Relaxed surfaces of Pt7Sn6In2K2 (P-3m1)

Miller indices refer to the conventional cell with roughly a = 4.1 Å, c = 28.6 Å. A slab's termination, or an adsorbate's site, needn't be the most stable one. Unless it was free, the lattice is the bulk crystal's, which may come from another functional.

A (0001) slab (2 In, 2 K, 7 Pt and 6 Sn atoms), relaxed in r2SCAN+rVV10:
17
Lattice="4.1039 0 0 -2.052 3.5541 0 0 0 39.7282" pbc="T T F"
K 2.052 1.185 7.81
Sn 0 2.369 10.28
Pt 0 0 11.579
Sn 2.052 1.185 12.998
Pt 0 0 14.369
In 0 2.369 15.721
Pt 0 0 17.122
Sn 2.052 1.185 18.461
Pt 0 0 19.864
Sn 0 2.369 21.267
Pt 0 0 22.607
In 2.052 1.185 24.007
Pt 0 0 25.359
Sn 0 2.369 26.731
Pt 0 0 28.15
Sn 2.052 1.185 29.448
K 0 2.369 31.919

A (10-10) slab (6 In, 6 K, 21 Pt and 18 Sn atoms), relaxed in r2SCAN+rVV10:
51
Lattice="4.1039 0 0 0 28.3311 0 0 0 25.0376" pbc="T T F"
K 0 18.413 6.52
Sn 0 7.552 7.661
Sn 0 21.612 7.812
Sn 0 27.142 7.837
In 0 4.229 8.078
Pt 2.052 20.083 8.718
Pt 2.052 23.011 8.753
Pt 2.052 25.707 8.876
Pt 2.052 5.663 9.023
Pt 2.052 0.116 9.056
Pt 2.052 2.828 9.072
K 0 10.983 9.165
Pt 2.052 8.361 9.37
Sn 0 18.661 9.83
In 0 24.324 10.001
Sn 0 1.478 10.187
Sn 0 6.923 10.554
K 2.052 16.105 11.02
Sn 2.052 21.535 11.038
Sn 2.052 26.931 11.285
In 2.052 4.214 11.407
Sn 2.052 9.604 11.722
Pt 0 20.045 12.13
Pt 0 22.871 12.27
Pt 0 0 12.519
Pt 0 25.584 12.456
Pt 0 2.747 12.582
Pt 0 5.46 12.767
Pt 0 8.286 12.908
Sn 2.052 18.728 13.315
In 2.052 24.117 13.631
Sn 2.052 1.4 13.753
Sn 2.052 6.796 13.999
K 2.052 12.226 14.017
Sn 0 21.408 14.483
Sn 0 26.853 14.85
In 0 4.007 15.036
Sn 0 9.67 15.208
Pt 2.052 19.97 15.668
K 0 17.348 15.873
Pt 2.052 22.668 16.014
Pt 2.052 25.504 15.966
Pt 2.052 28.215 15.981
Pt 2.052 2.624 16.162
Pt 2.052 5.32 16.284
Pt 2.052 8.248 16.319
In 0 24.102 16.959
Sn 0 1.189 17.2
Sn 0 6.719 17.226
Sn 0 20.779 17.376
K 0 9.918 18.517

A (11-22) slab (12 In, 12 K, 42 Pt and 36 Sn atoms), relaxed in r2SCAN+rVV10 with the first 37 atoms held:
102
Lattice="7.1082 0 0 0 28.6268 0 0 0 27.6476" pbc="T T F"
Sn 2.369 0.214 11.745
K 1.185 15.197 11.842
Pt 0 1.534 11.936
In 4.739 2.923 12.137
Sn 5.923 17.672 12.2
Pt 0 4.261 12.331
Pt 3.554 18.955 12.386
Sn 2.369 5.617 12.527
Sn 1.185 20.362 12.59
Pt 0 7.025 12.731
Pt 3.554 21.719 12.786
Sn 4.739 8.308 12.917
In 5.923 23.056 12.98
Pt 3.554 24.445 13.181
K 2.369 10.783 13.275
Sn 1.185 25.765 13.372
Pt 3.554 27.156 13.574
Sn 5.923 28.546 13.775
K 4.739 14.903 13.872
Pt 3.554 1.24 13.967
In 1.185 2.629 14.168
Sn 2.369 17.377 14.231
Pt 3.554 3.967 14.362
Pt 0 18.661 14.417
Sn 5.923 5.323 14.558
Sn 4.739 20.068 14.621
Pt 3.554 6.73 14.762
Pt 0 21.424 14.817
Sn 1.185 8.014 14.948
In 2.369 22.762 15.011
Pt 0 24.151 15.212
K 5.923 10.488 15.306
Sn 4.739 25.471 15.403
Pt 0 26.862 15.605
Sn 2.369 28.252 15.806
K 1.185 14.608 15.903
Pt 0 0.946 15.997
K 6.411 6.083 5.743
K 1.75 24.002 6.636
Sn 5.666 20.934 7.506
Pt 6.997 2.145 8.07
In 4.726 3.468 8.122
Sn 4.552 7.951 8.271
Pt 7.072 4.792 8.424
Sn 2.252 6.122 8.383
K 5.775 17.138 8.499
Pt 3.606 19.572 8.552
Sn 1.363 20.94 8.642
Pt 3.667 22.375 8.674
Pt 7.057 7.498 8.815
In 5.881 23.839 8.97
Pt 3.5 25.067 9.212
Sn 1.216 26.46 9.295
Sn 5.934 0.415 9.635
Pt 3.575 27.744 9.676
Pt 3.593 1.811 9.952
In 1.23 3.128 10.134
Sn 2.402 17.867 10.116
Pt 3.528 4.573 10.274
K 5.454 10.544 10.361
Pt 0.096 19.286 10.432
Sn 5.862 5.914 10.589
Pt 3.5 7.347 10.675
Sn 4.808 20.614 10.655
Pt 7.091 22.063 10.722
Sn 1.196 8.62 10.838
In 2.395 23.341 10.926
Pt 0.041 24.769 11.149
Sn 4.747 26.065 11.356
Pt 0.003 27.468 11.55
In 4.715 2.336 16.235
Sn 5.862 17.018 16.237
Pt 0.002 3.674 16.368
Sn 2.16 5.26 16.487
Pt 3.57 18.363 16.47
Sn 1.211 19.811 16.607
Pt 6.714 6.482 16.786
Pt 3.567 21.121 16.857
Sn 4.556 8.082 16.959
In 5.921 22.491 17.02
Pt 3.561 23.818 17.26
Sn 1.17 25.135 17.432
Pt 3.51 26.503 17.631
Sn 5.898 27.915 17.773
In 1.437 2.147 18.024
Pt 3.586 0.57 18.071
Pt 3.933 5.958 18.314
Pt 7.029 18.19 18.259
Sn 2.292 17.227 18.514
Pt 3.863 3.175 18.68
Sn 6.177 4.593 18.732
K 1.401 8.278 18.715
Sn 4.714 19.574 18.785
Pt 7.072 20.86 18.788
In 2.295 22.162 19.029
Pt 7.077 23.551 19.197
Sn 4.768 24.855 19.472
Pt 7.039 26.318 19.461
Sn 2.117 27.69 19.689
Sn 2.083 4.8 19.811
K 5.374 16.199 19.952
K 5.562 1.193 20.717

A (11-24) slab (12 In, 12 K, 42 Pt and 36 Sn atoms), relaxed in r2SCAN+rVV10 with the first 66 atoms held:
102
Lattice="7.1082 0 0 0 29.4961 0 0 0 32.1397" pbc="T T F"
In 1.185 1.124 12.295
Sn 5.923 16.294 12.418
Pt 0 23.439 12.351
Pt 3.554 2.422 12.671
Sn 4.739 24.721 12.723
Pt 3.554 17.54 12.778
Sn 5.923 3.739 13.053
Pt 0 26.07 13.114
Sn 1.185 18.906 13.174
Pt 3.554 5.105 13.449
Sn 2.369 27.42 13.504
Pt 3.554 20.222 13.556
K 4.739 13.321 13.693
Sn 1.185 6.35 13.809
In 5.923 21.52 13.932
Pt 0 28.701 13.876
In 4.739 0.553 14.266
Pt 3.554 22.868 14.322
Sn 2.369 15.723 14.389
K 5.923 8.752 14.505
Pt 0 1.851 14.642
Pt 0 16.969 14.749
Sn 1.185 24.15 14.693
Sn 2.369 3.168 15.024
Sn 4.739 18.335 15.145
Pt 3.554 25.499 15.084
Pt 0 4.534 15.419
Pt 0 19.651 15.526
Sn 5.923 26.849 15.475
K 1.185 12.75 15.664
Sn 4.739 5.779 15.78
Pt 3.554 28.13 15.847
In 2.369 20.949 15.903
In 1.185 29.478 16.237
Pt 0 22.297 16.293
Sn 5.923 15.152 16.359
K 2.369 8.181 16.476
Pt 3.554 1.28 16.613
Pt 3.554 16.398 16.72
Sn 4.739 23.579 16.664
Sn 5.923 2.597 16.995
Sn 1.185 17.764 17.116
Pt 0 24.928 17.055
Pt 3.554 3.963 17.39
Sn 2.369 26.278 17.446
Pt 3.554 19.08 17.497
K 4.739 12.179 17.635
Sn 1.185 5.208 17.751
Pt 0 27.559 17.818
In 5.923 20.378 17.873
In 4.739 28.907 18.208
Sn 2.369 14.581 18.33
Pt 3.554 21.726 18.264
K 5.923 7.61 18.447
Pt 0 0.709 18.584
Sn 1.185 23.008 18.635
Pt 0 15.827 18.691
Sn 2.369 2.026 18.966
Pt 3.554 24.357 19.026
Sn 4.739 17.193 19.087
Pt 0 3.392 19.361
Sn 5.923 25.707 19.417
Pt 0 18.509 19.468
Sn 4.739 4.637 19.722
In 2.369 19.807 19.844
Pt 3.554 26.988 19.788
K 1.766 23.302 7.745
Sn 5.758 20.389 8.159
K 5.949 16.511 8.45
Pt 3.734 18.8 8.924
Sn 1.382 19.999 9.339
Pt 3.663 21.445 9.613
In 5.902 22.896 10.013
Sn 2.495 16.997 10.306
Pt 3.484 24.014 10.484
Sn 1.193 25.36 10.758
Pt 0.101 18.119 10.9
Sn 4.81 19.416 11.276
Pt 3.548 26.61 11.305
K 1.324 14.121 11.48
Pt 7.076 20.839 11.53
Sn 5.829 28.014 11.554
In 2.37 22.074 11.952
Pt 3.528 29.286 12.008
Pt 0.026 21.141 20.132
In 1.184 28.353 20.187
Pt 3.586 0.092 20.61
Sn 4.833 22.413 20.586
K 2.23 6.81 20.659
Pt 0.006 23.817 20.835
Sn 5.852 1.515 20.864
Pt 3.453 2.812 21.24
Sn 2.361 25.068 21.382
Pt 0.07 26.413 21.656
Sn 1.059 3.934 21.834
In 4.76 27.532 22.126
Pt 6.999 28.982 22.527
Sn 2.172 0.933 22.801
Pt 6.929 2.132 23.216
K 4.713 4.42 23.689
Sn 4.904 0.543 23.981
K 1.788 27.125 24.395
